Relaxed crystal structures

Mo2RuB2 (Immm), relaxed in r2SCAN:
{"group": "Immm", "cell": {"a": 7.496, "b": 4.848, "c": 3.06}, "sites": [["Ru", "2a", 0, 0, 0], ["Mo", "4f", 0.1949, 0.5, 0], ["B", "4h", 0, 0.318, 0.5]]}

MoRe2B2 (P4/mbm), relaxed in r2SCAN:
{"group": "P4/mbm", "cell": {"a": 6.173, "c": 2.923}, "sites": [["Mo", "2a", 0, 0, 0], ["Re", "4h", 0.1518, 0.6518, 0.5], ["B", "4g", 0.3604, 0.8604, 0]]}

Mo2RuB2 (P4/mbm), relaxed in r2SCAN:
{"group": "P4/mbm", "cell": {"a": 5.94, "c": 3.116}, "sites": [["Ru", "2a", 0, 0, 0], ["Mo", "4h", 0.1716, 0.6716, 0.5], ["B", "4g", 0.3882, 0.8882, 0]]}

MoRu2B2 (Cmmm), relaxed in r2SCAN:
{"group": "Cmmm", "cell": {"a": 2.882, "b": 13.532, "c": 2.791}, "sites": [["Mo", "2a", 0, 0, 0], ["Ru", "4j", 0, 0.3518, 0.5], ["B", "4i", 0, 0.2109, 0]]}

MoRhB (Pnma), relaxed in r2SCAN:
{"group": "Pnma", "cell": {"a": 6.173, "b": 3.319, "c": 6.807}, "sites": [["Mo", "4c", 0.0247, 0.25, 0.1643], ["Rh", "4c", 0.1541, 0.25, 0.5558], ["B", "4c", 0.7648, 0.25, 0.632]]}

MoRuB3 (P63mc), relaxed in r2SCAN:
{"group": "P6_3mc", "cell": {"a": 2.904, "c": 13.386}, "sites": [["Mo", "2b", "1/3", "2/3", 0], ["Ru", "2b", "1/3", "2/3", 0.222], ["B", "2b", "1/3", "2/3", 0.6206], ["B", "2b", "1/3", "2/3", 0.8353], ["B", "2b", "1/3", "2/3", 0.3873]]}

MoReB2 (I41md), relaxed in r2SCAN:
{"group": "I4_1md", "cell": {"a": 3.099, "c": 16.875}, "sites": [["Mo", "4a", 0, 0, 0.303], ["Re", "4a", 0, 0, 0.6936], ["B", "4a", 0, 0, 0.1549], ["B", "4a", 0, 0, 0.8418]]}

MoCrB2 (I41md), relaxed in PBE:
{"group": "I4_1md", "cell": {"a": 3.029, "c": 16.432}, "sites": [["Mo", "4a", 0, 0, 0.303], ["Cr", "4a", 0, 0, 0.6971], ["B", "4a", 0, 0, 0.1598], ["B", "4a", 0, 0, 0.8487]]}
